Relaxed structures from a DFT study of a vacancy of Pb at the head-to-tail 90° domain wall on (101) in tetragonal PbTiO3

They can include metastable forms and reference structures, such as a clean host or a free molecule. Learned potentials proposed many of the starting structures, and made any amorphous part.

The defect with the wall at one place (O156Pb51Ti52, charge -2), relaxed in r2SCAN+rVV10:
259
Lattice="5.7218 7.7498 0 -5.7218 7.7498 0 2.3966 -0.0001 37.0891" pbc="T T T"
O 1.126 1.938 0.365
O -1.72 5.813 0.42
O 1.127 5.813 0.365
O 4.001 5.813 0.42
O -1.721 9.688 0.42
O 1.127 9.688 0.365
O 4.001 9.688 0.42
O 1.127 13.563 0.365
O -0.27 3.875 1.79
O -0.27 7.75 1.79
O 5.451 7.75 1.79
O -0.27 11.625 1.79
Ti -0.469 1.938 2.048
Ti -0.469 5.813 2.048
Ti -0.469 9.688 2.048
Ti -0.469 13.562 2.048
Pb 2.284 3.875 2.183
Pb -3.437 7.75 2.183
Pb 2.284 7.75 2.183
Pb 2.285 11.625 2.183
O 1.076 1.938 3.223
O -1.786 5.813 3.239
O 1.076 5.813 3.224
O 3.936 5.813 3.238
O -1.786 9.687 3.239
O 1.076 9.687 3.224
O 3.936 9.688 3.238
O 1.076 13.563 3.223
O 2.39 3.875 4.641
O -3.332 7.75 4.641
O 2.391 7.75 4.641
O 2.39 11.625 4.641
Ti -3.576 5.813 4.92
Ti 2.147 5.813 4.92
Ti -3.575 9.688 4.92
Ti 2.146 9.688 4.92
Pb -0.832 3.876 5.044
Pb -0.832 7.75 5.045
Pb 4.89 7.75 5.044
Pb -0.832 11.624 5.044
O 0.832 1.938 6.088
O -2.019 5.813 6.086
O 0.833 5.813 6.089
O 3.704 5.812 6.084
O -2.018 9.687 6.086
O 0.833 9.687 6.089
O 3.704 9.688 6.084
O 0.832 13.562 6.088
O -0.716 3.876 7.508
O -0.717 7.75 7.508
O 5.006 7.75 7.507
O -0.716 11.624 7.508
Ti -0.961 5.813 7.792
Ti 4.762 5.812 7.79
Ti -0.961 9.687 7.792
Ti 4.762 9.688 7.79
Pb 1.787 3.876 7.93
Pb -3.935 7.75 7.931
Pb 1.786 7.75 7.93
Pb 1.787 11.624 7.93
O 0.599 1.938 8.949
O 0.599 13.562 8.949
O -2.277 5.813 8.956
O 0.597 5.813 8.953
O 3.446 5.813 8.953
O -2.277 9.688 8.956
O 0.598 9.687 8.953
O 3.446 9.688 8.953
O 1.895 3.877 10.374
O -3.829 7.75 10.376
O 1.896 7.75 10.375
O 1.894 11.624 10.374
Ti 1.657 1.94 10.668
Ti 1.657 5.814 10.67
Ti 1.657 9.686 10.67
Ti 1.657 13.56 10.668
Pb -1.314 3.878 10.812
Pb -1.317 7.75 10.817
Pb 4.409 7.75 10.802
Pb -1.314 11.623 10.812
O 0.334 1.943 11.821
O -2.512 5.813 11.823
O 0.339 5.816 11.832
O 3.214 5.812 11.817
O -2.512 9.687 11.823
O 0.339 9.684 11.833
O 3.214 9.689 11.817
O 0.333 13.558 11.821
O -1.216 3.88 13.248
O 4.519 7.75 13.235
O -1.217 11.621 13.248
O -1.229 7.75 13.251
Ti 4.282 5.815 13.54
Ti 4.282 9.686 13.54
Ti -1.454 5.813 13.556
Ti -1.454 9.688 13.556
Pb 1.301 3.9 13.712
Pb -4.413 7.751 13.687
Pb 1.3 7.751 13.714
Pb 1.301 11.601 13.713
O 0.109 1.942 14.686
O -2.787 5.803 14.7
O 0.085 5.823 14.722
O 2.956 5.834 14.69
O -2.786 9.698 14.7
O 0.085 9.679 14.722
O 2.956 9.667 14.69
O 0.109 13.56 14.686
O 1.379 3.897 16.134
O -4.319 7.751 16.113
O 1.365 7.751 16.137
O 1.379 11.605 16.134
Ti 1.181 1.942 16.417
Ti 1.181 13.561 16.417
Ti 1.127 5.835 16.487
Ti 1.127 9.668 16.487
Pb 3.905 3.883 16.574
Pb -1.794 7.751 16.604
Pb 3.898 7.751 16.57
Pb 3.905 11.62 16.574
O -0.155 1.927 17.564
O -3.011 5.798 17.559
O -0.214 5.786 17.613
O 2.704 5.821 17.584
O -3.011 9.705 17.559
O -0.214 9.717 17.614
O 2.704 9.682 17.584
O -0.155 13.575 17.564
O 4.019 3.901 18.979
O -1.788 7.751 19.017
O 4.049 7.751 19.003
O 4.018 11.602 18.979
Ti -1.819 5.85 19.304
Ti 3.777 5.829 19.293
Ti -1.818 9.653 19.304
Ti 3.776 9.674 19.293
Pb 0.838 3.865 19.38
Pb 6.586 7.751 19.37
Pb 0.838 11.637 19.38
O 5.363 5.812 20.42
O 5.363 9.692 20.42
O 2.507 1.947 20.456
O -0.412 5.704 20.51
O 2.496 5.783 20.514
O 2.496 9.72 20.514
O -0.411 9.798 20.511
O 2.507 13.557 20.456
O 1.052 3.85 21.842
O 6.752 7.752 21.803
O 1.052 11.653 21.841
O 0.986 7.751 21.931
Ti 0.991 5.868 22.017
Ti 0.991 9.632 22.016
Ti 0.999 1.948 22.071
Pb 3.793 3.857 22.144
Pb 3.792 11.642 22.144
Ti 1 13.554 22.071
Pb 3.811 7.75 22.178
Pb -1.886 7.75 22.156
O 2.435 1.919 23.252
O -0.437 5.794 23.281
O 2.412 5.815 23.251
O 5.285 5.832 23.276
O -0.437 9.709 23.282
O 2.412 9.689 23.251
O 5.285 9.671 23.276
O 2.435 13.585 23.252
O 3.88 3.881 24.666
O -1.82 7.751 24.662
O 3.873 7.751 24.654
O 3.88 11.622 24.666
Ti -1.58 5.811 24.88
Ti 4.129 5.81 24.888
Ti -1.58 9.69 24.88
Ti 4.129 9.691 24.887
Pb 1.388 3.901 24.968
Pb 1.384 7.75 24.956
Pb 7.118 7.75 24.988
Pb 1.387 11.599 24.968
O 2.566 1.935 26.084
O -0.295 5.806 26.107
O 2.561 5.815 26.086
O 5.419 5.817 26.104
O -0.295 9.696 26.107
O 2.561 9.687 26.086
O 5.419 9.685 26.104
O 2.566 13.568 26.084
O 1.248 3.876 27.509
O 1.245 7.751 27.518
O 6.968 7.751 27.511
O 1.248 11.625 27.509
Ti 1.526 1.942 27.733
Ti 1.521 5.816 27.74
Ti 1.521 9.685 27.74
Ti 1.526 13.559 27.733
Pb 4.51 3.875 27.84
Pb -1.213 7.75 27.84
Pb 4.513 7.75 27.842
Pb 4.51 11.625 27.84
O 2.815 1.939 28.943
O -0.058 5.811 28.934
O 2.813 5.813 28.945
O 5.666 5.813 28.934
O -0.058 9.691 28.934
O 2.812 9.688 28.946
O 5.665 9.689 28.934
O 2.815 13.562 28.943
O 4.363 3.875 30.365
O -1.358 7.75 30.361
O 4.364 7.75 30.365
O 4.363 11.625 30.365
Ti -1.085 5.812 30.599
Ti 4.638 5.812 30.598
Ti -1.085 9.688 30.599
Ti 4.638 9.688 30.598
Pb 1.903 3.876 30.702
Pb 1.904 7.75 30.703
Pb 7.624 7.75 30.7
Pb 1.903 11.624 30.702
O 3.057 1.937 31.784
O 0.214 5.813 31.794
O 3.057 5.813 31.785
O 5.936 5.813 31.794
O 0.214 9.687 31.795
O 3.057 9.687 31.785
O 5.936 9.688 31.794
O 3.057 13.564 31.784
O 1.761 3.875 33.214
O 1.761 7.75 33.215
O 7.482 7.75 33.214
O 1.761 11.625 33.214
Ti 2.014 1.937 33.458
Ti 2.015 5.812 33.458
Ti 2.015 9.688 33.458
Ti 2.014 13.563 33.458
Pb 5.006 3.875 33.563
Pb -0.716 7.75 33.563
Pb 5.005 7.75 33.562
Pb 5.006 11.625 33.563
O 3.326 1.937 34.65
O 0.446 5.812 34.634
O 6.168 5.813 34.634
O 0.446 9.688 34.634
O 6.168 9.688 34.634
O 3.326 13.563 34.65
O 3.326 5.812 34.651
O 3.326 9.688 34.651
O 4.855 3.875 36.045
O -0.867 7.75 36.045
O 4.855 7.75 36.045
O 4.855 11.625 36.045
Ti -0.689 5.812 36.315
Ti 5.032 5.813 36.315
Ti -0.689 9.688 36.315
Ti 5.032 9.687 36.315
Pb 2.288 3.875 36.399
Pb 8.01 7.75 36.399
Pb 2.288 7.75 36.399
Pb 2.288 11.625 36.399

The defect with the wall at one place (O156Pb51Ti52, charge -2), relaxed in r2SCAN+rVV10:
259
Lattice="5.7218 7.7498 0 -5.7218 7.7498 0 2.1353 -0.0001 37.0891" pbc="T T T"
O 1.119 1.938 0.364
O -1.728 5.813 0.419
O 1.119 5.813 0.365
O 3.993 5.813 0.419
O -1.728 9.688 0.42
O 1.119 9.688 0.365
O 3.993 9.688 0.419
O 1.119 13.563 0.364
O -0.277 3.875 1.789
O -0.277 7.75 1.789
O 5.444 7.75 1.788
O -0.277 11.625 1.789
Ti -0.477 1.938 2.045
Ti -0.477 5.813 2.045
Ti -0.477 9.688 2.045
Ti -0.477 13.562 2.045
Pb 2.276 3.875 2.178
Pb -3.446 7.75 2.178
Pb 2.276 7.75 2.178
Pb 2.276 11.625 2.178
O 1.07 1.938 3.221
O -1.792 5.813 3.237
O 1.07 5.813 3.221
O 3.929 5.813 3.237
O -1.792 9.688 3.237
O 1.07 9.688 3.221
O 3.929 9.688 3.236
O 1.07 13.563 3.221
O 2.385 3.875 4.639
O -3.337 7.75 4.639
O 2.385 7.75 4.639
O 2.385 11.625 4.639
Ti -3.582 5.813 4.916
Ti 2.14 5.813 4.915
Ti -3.582 9.688 4.916
Ti 2.14 9.688 4.915
Pb -0.839 3.876 5.037
Pb -0.839 7.75 5.038
Pb 4.883 7.75 5.037
Pb -0.839 11.624 5.037
O 0.827 1.938 6.086
O -2.024 5.813 6.082
O 0.828 5.813 6.086
O 3.699 5.812 6.081
O -2.024 9.687 6.082
O 0.828 9.687 6.086
O 3.699 9.688 6.081
O 0.827 13.562 6.086
O -0.72 3.876 7.504
O -0.721 7.75 7.504
O 5.002 7.75 7.504
O -0.72 11.624 7.504
Ti -0.965 1.938 7.784
Ti -0.966 5.813 7.786
Ti -0.966 9.687 7.786
Ti -0.965 13.562 7.784
Pb 1.781 3.876 7.922
Pb -3.941 7.75 7.923
Pb 1.78 7.75 7.922
Pb 1.781 11.624 7.922
O 0.595 1.938 8.945
O 0.593 5.813 8.947
O 3.441 5.813 8.949
O 0.593 9.687 8.948
O 3.441 9.688 8.949
O 0.595 13.562 8.945
O -2.281 5.812 8.951
O -2.281 9.687 8.951
O 1.891 3.877 10.369
O -3.832 7.75 10.371
O 1.893 7.75 10.37
O 1.891 11.624 10.369
Ti 1.652 1.94 10.661
Ti 1.652 5.814 10.662
Ti 1.652 9.686 10.663
Ti 1.652 13.56 10.661
Pb -1.319 3.877 10.803
Pb -1.322 7.75 10.807
Pb 4.404 7.75 10.794
Pb -1.319 11.623 10.803
O 0.331 1.942 11.817
O -2.515 5.812 11.816
O 0.335 5.815 11.826
O 3.21 5.812 11.811
O -2.515 9.688 11.816
O 0.335 9.685 11.826
O 3.21 9.688 11.811
O 0.331 13.558 11.816
O -1.219 3.878 13.242
O -1.232 7.75 13.244
O 4.516 7.75 13.23
O -1.219 11.622 13.242
Ti -1.459 5.812 13.546
Ti 4.277 5.816 13.532
Ti -1.459 9.688 13.546
Ti 4.277 9.685 13.532
Pb 1.296 3.898 13.702
Pb -4.416 7.751 13.68
Pb 1.297 7.751 13.703
Pb 1.296 11.604 13.702
O 0.105 1.939 14.682
O -2.788 5.803 14.693
O 0.082 5.821 14.711
O 2.953 5.835 14.684
O -2.788 9.698 14.693
O 0.082 9.68 14.711
O 2.953 9.666 14.684
O 0.105 13.562 14.681
O 1.375 3.895 16.125
O -4.319 7.751 16.11
O 1.36 7.751 16.127
O 1.375 11.606 16.125
Ti 1.172 1.941 16.409
Ti 1.172 13.561 16.409
Ti 1.116 5.832 16.471
Ti 1.116 9.669 16.471
Pb -1.824 3.869 16.567
Pb -1.795 7.751 16.594
Pb 3.887 7.751 16.565
Pb -1.824 11.633 16.567
O -0.158 1.922 17.56
O -3.014 5.792 17.551
O -0.221 5.782 17.597
O 2.693 5.821 17.578
O -3.013 9.71 17.551
O -0.22 9.72 17.598
O 2.693 9.681 17.578
O -0.158 13.579 17.56
O -1.721 3.851 18.978
O -1.815 7.751 19.002
O 4.021 7.751 19.009
O -1.72 11.651 18.978
Ti 3.723 5.826 19.288
Ti -1.877 5.855 19.29
Ti -1.877 9.648 19.29
Ti 3.723 9.677 19.288
Pb 0.779 3.877 19.386
Pb 6.523 7.751 19.373
Pb 0.779 11.625 19.386
O 2.472 1.943 20.435
O 5.328 5.814 20.436
O 5.328 9.689 20.436
O 2.472 13.56 20.434
O -0.445 5.71 20.51
O 2.455 5.78 20.502
O 2.455 9.722 20.502
O -0.444 9.791 20.51
O 6.69 7.751 21.821
O 0.982 3.851 21.856
O 0.982 11.651 21.856
Ti 0.752 5.864 22.05
O 0.938 7.751 21.958
Ti 0.752 9.639 22.049
Ti 0.764 1.946 22.099
Pb 3.481 3.874 22.145
Pb 3.449 7.751 22.146
Pb 3.481 11.628 22.145
Ti 0.764 13.556 22.099
Pb -2.229 7.751 22.159
O 2.291 1.914 23.256
O -0.567 5.805 23.324
O 2.29 5.795 23.258
O 5.145 5.821 23.317
O -0.567 9.698 23.324
O 2.29 9.708 23.258
O 5.145 9.683 23.317
O 2.291 13.59 23.256
O 3.675 3.874 24.688
O -2.029 7.751 24.683
O 3.662 7.751 24.671
O 3.675 11.629 24.688
Ti -1.836 5.812 24.89
Ti 3.868 5.814 24.886
Ti -1.836 9.69 24.89
Ti 3.867 9.688 24.886
Pb 1.123 3.898 24.984
Pb 1.113 7.75 24.977
Pb 6.847 7.75 25.007
Pb 1.123 11.602 24.984
O 2.325 1.933 26.093
O -0.538 5.81 26.123
O 2.318 5.812 26.093
O 5.172 5.821 26.114
O -0.538 9.693 26.123
O 2.318 9.69 26.093
O 5.172 9.682 26.114
O 2.325 13.57 26.093
O 0.995 3.875 27.509
O 0.995 7.751 27.519
O 6.715 7.751 27.512
O 0.995 11.627 27.509
Ti 1.264 1.942 27.739
Ti 1.258 5.816 27.745
Ti 1.258 9.685 27.745
Ti 1.264 13.56 27.739
Pb 4.249 3.879 27.831
Pb -1.476 7.75 27.836
Pb 4.251 7.75 27.831
Pb 4.249 11.621 27.831
O 2.555 1.939 28.947
O -0.313 5.811 28.94
O 2.554 5.812 28.948
O 5.41 5.813 28.938
O -0.313 9.691 28.94
O 2.553 9.69 28.948
O 5.409 9.689 28.938
O 2.555 13.562 28.947
O 4.099 3.876 30.368
O -1.622 7.75 30.365
O 4.1 7.751 30.367
O 4.099 11.625 30.368
Ti -1.349 5.812 30.599
Ti 4.374 5.813 30.597
Ti -1.349 9.689 30.599
Ti 4.374 9.688 30.597
Pb 1.64 3.876 30.702
Pb 1.641 7.75 30.703
Pb 7.361 7.75 30.701
Pb 1.64 11.624 30.702
O 2.792 1.937 31.786
O -0.052 5.813 31.798
O 2.792 5.813 31.786
O 5.67 5.813 31.797
O -0.052 9.688 31.798
O 2.792 9.687 31.787
O 5.67 9.687 31.797
O 2.792 13.564 31.786
O 1.494 3.875 33.215
O 1.493 7.75 33.216
O 7.215 7.75 33.215
O 1.494 11.625 33.215
Ti 1.747 1.938 33.457
Ti 1.747 5.813 33.457
Ti 1.748 9.688 33.457
Ti 1.747 13.563 33.457
Pb 4.739 3.875 33.56
Pb -0.983 7.75 33.56
Pb 4.739 7.75 33.559
Pb 4.739 11.625 33.56
O 0.178 5.813 34.634
O 5.9 5.813 34.634
O 0.178 9.688 34.635
O 5.9 9.688 34.634
O 3.058 1.938 34.651
O 3.058 5.813 34.651
O 3.058 9.688 34.651
O 3.058 13.563 34.651
O 4.585 3.875 36.045
O -1.136 7.75 36.045
O 4.585 7.75 36.045
O 4.585 11.625 36.045
Ti -0.958 5.813 36.313
Ti 4.764 5.813 36.313
Ti -0.958 9.688 36.313
Ti 4.764 9.688 36.313
Pb 2.021 3.875 36.395
Pb 7.742 7.75 36.395
Pb 2.021 7.75 36.395
Pb 2.021 11.625 36.395

The defect with the wall at one place (O156Pb51Ti52, charge -2), relaxed in r2SCAN+rVV10:
259
Lattice="5.7218 7.7498 0 -5.7218 7.7498 0 3.1135 -0.0001 37.0891" pbc="T T T"
O 1.317 1.938 0.372
O -1.53 5.813 0.427
O 1.317 5.813 0.373
O 4.192 5.813 0.427
O -1.53 9.688 0.427
O 1.317 9.688 0.373
O 4.192 9.688 0.427
O 1.317 13.563 0.372
O -0.077 3.876 1.797
O -0.077 7.751 1.797
O 5.645 7.751 1.797
O -0.077 11.626 1.797
Ti -0.277 1.938 2.053
Ti -0.277 5.813 2.053
Ti -0.277 9.688 2.053
Ti -0.277 13.563 2.053
Pb 2.474 3.876 2.186
Pb -3.248 7.751 2.186
Pb 2.474 7.751 2.186
Pb 2.474 11.626 2.186
O 1.271 1.938 3.229
O -1.591 5.813 3.246
O 1.271 5.813 3.23
O 4.13 5.813 3.246
O -1.591 9.688 3.246
O 1.271 9.688 3.23
O 4.13 9.688 3.246
O 1.271 13.563 3.229
O 2.588 3.876 4.647
O -3.134 7.751 4.647
O 2.588 7.751 4.647
O 2.588 11.626 4.647
Ti -3.378 5.813 4.923
Ti 2.344 5.813 4.924
Ti -3.378 9.688 4.923
Ti 2.344 9.688 4.924
Pb -0.635 3.876 5.046
Pb -0.635 7.751 5.046
Pb 5.086 7.751 5.046
Pb -0.635 11.626 5.046
O 1.032 1.938 6.094
O -1.819 5.813 6.09
O 1.032 5.813 6.095
O 3.903 5.813 6.091
O -1.819 9.688 6.09
O 1.032 9.688 6.095
O 3.903 9.688 6.091
O 1.032 13.563 6.094
O -0.514 3.876 7.513
O -0.514 7.751 7.512
O 5.207 7.751 7.513
O -0.514 11.625 7.513
Ti -0.759 1.938 7.793
Ti -0.759 5.813 7.793
Ti -0.759 9.688 7.793
Ti -0.759 13.563 7.793
Pb 1.987 3.875 7.93
Pb -3.735 7.751 7.931
Pb 1.987 7.751 7.929
Pb 1.987 11.626 7.93
O 0.802 1.939 8.952
O -2.074 5.813 8.959
O 0.801 5.814 8.954
O 3.649 5.814 8.961
O -2.074 9.688 8.959
O 0.801 9.687 8.954
O 3.649 9.688 8.961
O 0.802 13.562 8.952
O 2.097 3.877 10.377
O -3.626 7.751 10.378
O 2.099 7.751 10.379
O 2.097 11.625 10.377
Ti 1.86 1.94 10.67
Ti 1.86 5.813 10.669
Ti 1.86 9.688 10.669
Ti 1.86 13.562 10.67
Pb -1.115 3.878 10.81
Pb -1.118 7.751 10.809
Pb 4.608 7.751 10.806
Pb -1.115 11.623 10.81
O 0.534 1.94 11.825
O -2.308 5.814 11.822
O 0.538 5.814 11.829
O 3.414 5.812 11.824
O -2.308 9.687 11.822
O 0.538 9.687 11.83
O 3.414 9.69 11.824
O 0.534 13.561 11.825
O -1.014 3.88 13.248
O -1.017 7.751 13.243
O 4.713 7.751 13.246
O -1.014 11.621 13.248
Ti 4.49 5.813 13.546
Ti 4.49 9.688 13.546
Ti -1.232 5.815 13.554
Ti -1.232 9.686 13.554
Pb 1.516 3.895 13.693
Pb -4.208 7.75 13.677
Pb 1.51 7.75 13.689
Pb 1.516 11.606 13.693
O 0.313 1.947 14.683
O -2.573 5.818 14.701
O 0.307 5.827 14.705
O 3.158 5.817 14.704
O -2.573 9.683 14.701
O 0.307 9.674 14.705
O 3.158 9.684 14.704
O 0.313 13.555 14.683
O 1.627 3.891 16.108
O -4.106 7.75 16.097
O 1.654 7.75 16.11
O 1.627 11.61 16.108
Ti 1.476 1.945 16.406
Ti 1.476 13.555 16.406
Pb -1.446 3.879 16.543
Ti 1.504 5.832 16.459
Pb -1.487 7.75 16.54
Ti 1.504 9.669 16.459
Pb -1.446 11.622 16.543
Pb 4.225 7.75 16.564
O -2.751 5.826 17.523
O 3.012 5.786 17.537
O -2.751 9.675 17.523
O 3.012 9.715 17.537
O 0.109 1.966 17.572
O 0.108 5.807 17.605
O 0.108 9.693 17.605
O 0.109 13.535 17.572
O 4.395 3.856 18.947
O 4.395 11.645 18.947
O -1.346 7.75 18.983
O 4.493 7.751 18.957
Ti -1.077 5.825 19.25
Ti 4.524 5.851 19.252
Ti 4.524 9.649 19.252
Ti -1.077 9.675 19.25
Pb 1.836 3.876 19.364
Pb -3.913 7.75 19.357
Pb 1.836 11.625 19.364
O 3.049 1.94 20.408
O 5.901 5.811 20.404
O 5.901 9.69 20.404
O 3.049 13.561 20.408
O 3.101 5.727 20.467
O 0.174 5.766 20.485
O 0.174 9.735 20.485
O 3.101 9.774 20.467
O 1.689 3.857 21.834
O 7.423 7.75 21.811
O 1.689 11.644 21.834
O 1.707 7.75 21.95
Ti 1.975 5.863 22.017
Ti 1.976 9.638 22.017
Ti 1.975 1.947 22.064
Pb -0.765 3.865 22.146
Pb -0.726 7.75 22.13
Pb -0.765 11.635 22.146
Ti 1.975 13.553 22.064
Pb 4.953 7.75 22.164
O 3.259 1.94 23.275
O 0.381 5.786 23.262
O 3.237 5.813 23.274
O 6.114 5.833 23.26
O 0.381 9.715 23.262
O 3.237 9.688 23.274
O 6.114 9.668 23.26
O 3.259 13.561 23.275
O 4.786 3.886 24.695
O -0.924 7.75 24.679
O 4.779 7.75 24.682
O 4.786 11.615 24.695
Ti -0.65 5.811 24.891
Ti 5.066 5.813 24.909
Ti -0.65 9.69 24.891
Ti 5.066 9.687 24.909
Pb 2.333 3.896 24.985
Pb -3.381 7.75 25.004
Pb 2.328 7.75 24.968
Pb 2.333 11.605 24.985
O 3.479 1.936 26.098
O 0.632 5.81 26.113
O 3.48 5.817 26.103
O 6.352 5.818 26.119
O 0.632 9.69 26.113
O 3.48 9.683 26.103
O 6.352 9.682 26.119
O 3.479 13.565 26.098
O 2.166 3.877 27.527
O 2.162 7.75 27.538
O 7.888 7.75 27.53
O 2.166 11.624 27.527
Ti 2.445 1.942 27.745
Ti 2.445 13.559 27.745
Pb -0.291 3.878 27.85
Ti 2.442 5.817 27.751
Pb -0.293 7.75 27.846
Ti 2.442 9.684 27.751
Pb -0.291 11.622 27.85
Pb 5.432 7.75 27.856
O 0.856 5.81 28.944
O 6.58 5.812 28.946
O 0.856 9.691 28.944
O 6.58 9.689 28.946
O 3.732 1.94 28.957
O 3.73 5.813 28.961
O 3.73 9.687 28.961
O 3.732 13.56 28.957
O 5.273 3.875 30.376
O -0.448 7.75 30.371
O 5.275 7.75 30.375
O 5.273 11.625 30.376
Ti -0.175 5.813 30.605
Ti 5.549 5.812 30.605
Ti -0.175 9.687 30.605
Ti 5.549 9.689 30.605
Pb 2.813 3.876 30.707
Pb -2.909 7.75 30.705
Pb 2.814 7.75 30.709
Pb 2.813 11.625 30.707
O 3.966 1.937 31.793
O 1.123 5.814 31.803
O 3.967 5.813 31.795
O 6.846 5.813 31.805
O 1.123 9.687 31.803
O 3.967 9.687 31.795
O 6.846 9.688 31.805
O 3.966 13.564 31.793
O 2.667 3.876 33.222
O 2.667 7.75 33.224
O 8.388 7.75 33.222
O 2.667 11.625 33.222
Ti 2.921 1.938 33.463
Ti 2.922 5.813 33.464
Ti 2.922 9.688 33.464
Ti 2.921 13.563 33.463
Pb 0.191 3.876 33.567
Pb 0.191 7.75 33.567
Pb 5.912 7.751 33.567
Pb 0.191 11.625 33.567
O 1.352 5.812 34.642
O 7.074 5.813 34.642
O 1.352 9.688 34.642
O 7.074 9.688 34.642
O 4.231 1.938 34.658
O 4.232 5.813 34.659
O 4.232 9.688 34.659
O 4.231 13.563 34.658
O 5.761 3.876 36.053
O 0.04 7.75 36.053
O 5.761 7.75 36.053
O 5.761 11.625 36.053
Ti 0.218 5.813 36.321
Ti 5.939 5.813 36.321
Ti 0.218 9.688 36.321
Ti 5.939 9.688 36.321
Pb 3.195 3.876 36.402
Pb -2.527 7.751 36.401
Pb 3.195 7.751 36.402
Pb 3.195 11.626 36.402
